Relaxed surfaces of Sc4WTi3N8 (R-3m)

Miller indices refer to the conventional cell with roughly a = 6.2 Å, c = 15.1 Å. A slab's termination, or an adsorbate's site, needn't be the most stable one. Unless it was free, the lattice is the bulk crystal's, which may come from another functional.

A (01-12) slab (16 N, 8 Sc, 6 Ti and 2 W atoms), relaxed in RPBE with the first 16 atoms held:
32
Lattice="6.2149 0 0 0 6.2259 0 0 0 21.5734" pbc="T T F"
N 0.065 0 6.212
N 3.018 0 6.221
N 3.035 3.113 6.193
Sc 4.648 1.566 6.278
N 0.064 3.113 6.267
Sc 4.648 4.66 6.278
Ti 1.556 1.581 6.405
Ti 1.556 4.645 6.405
Sc 3.085 0 8.439
Sc 6.193 0 8.439
N 1.526 1.602 8.402
W 3.085 3.113 8.439
Ti 6.193 3.113 8.439
N 1.526 4.624 8.402
N 4.645 1.602 8.475
N 4.645 4.624 8.475
Sc 1.542 1.59 10.598
Ti 4.644 1.597 10.603
N 6.149 3.113 10.646
Sc 1.542 4.635 10.598
Ti 4.644 4.629 10.603
N 3.132 0 10.682
N 6.157 0 10.651
N 3.143 3.113 10.678
W 6.157 0 12.612
Ti 3.115 0 12.662
Sc 3.095 3.113 12.81
Sc 6.181 3.113 12.817
N 1.497 1.454 12.892
N 4.643 1.476 12.877
N 1.497 4.772 12.892
N 4.643 4.75 12.877

A (01-12) slab (16 N, 8 Sc, 6 Ti and 2 W atoms), relaxed in RPBE with the first 16 atoms held:
32
Lattice="6.2149 0 0 0 6.2259 0 0 0 21.5734" pbc="T T F"
N 1.485 1.46 6.171
N 4.622 1.485 6.186
N 4.622 4.741 6.186
N 1.485 4.766 6.171
Sc 3.083 3.113 6.286
Sc 6.164 3.113 6.265
Ti 3.105 0 6.388
W 6.137 0 6.434
N 3.136 0 8.396
N 6.136 0 8.408
Sc 1.526 1.556 8.435
Ti 4.634 1.556 8.435
Sc 1.526 4.669 8.435
Ti 4.634 4.669 8.435
N 3.131 3.113 8.463
N 6.132 3.113 8.475
Sc 3.118 0 10.595
Sc 6.167 0 10.592
N 4.649 1.568 10.646
W 3.159 3.113 10.605
Ti 6.065 3.113 10.586
N 4.649 4.658 10.646
N 1.527 1.613 10.675
N 1.527 4.613 10.675
Ti 1.542 1.576 12.639
Ti 1.542 4.65 12.639
N 3.006 0 12.845
Sc 4.645 1.558 12.814
N 0.059 3.113 12.804
N 3.021 3.113 12.844
Sc 4.645 4.668 12.814
N 0.065 0 12.85

A (01-12) slab with CO added as an adsorbate (1 C, 16 N, 1 O, 8 Sc, 6 Ti and 2 W atoms), relaxed in RPBE with the first 16 atoms held:
34
Lattice="6.2149 0 0 0 6.2259 0 0 0 21.5734" pbc="T T F"
N 0.065 0 6.212
N 3.018 0 6.221
N 3.035 3.113 6.193
Sc 4.648 1.566 6.278
N 0.064 3.113 6.267
Sc 4.648 4.66 6.278
Ti 1.556 1.581 6.405
Ti 1.556 4.645 6.405
Sc 3.085 0 8.439
Sc 6.193 0 8.439
N 1.526 1.602 8.402
W 3.085 3.113 8.439
Ti 6.193 3.113 8.439
N 1.526 4.624 8.402
N 4.645 1.602 8.475
N 4.645 4.624 8.475
N 6.147 0 10.62
Sc 1.518 1.564 10.642
N 3.16 3.113 10.643
Sc 1.518 4.661 10.642
N 3.141 0 10.722
Ti 4.681 1.552 10.677
N 6.147 3.113 10.689
Ti 4.681 4.674 10.676
Ti 3.081 0 12.709
N 4.612 1.515 12.807
Sc 3.096 3.113 12.801
N 4.613 4.711 12.807
W 6.17 0 12.869
N 1.57 1.498 12.86
Sc 6.199 3.114 12.881
N 1.57 4.727 12.86
C 6.159 0 14.865
O 6.131 0 16.041
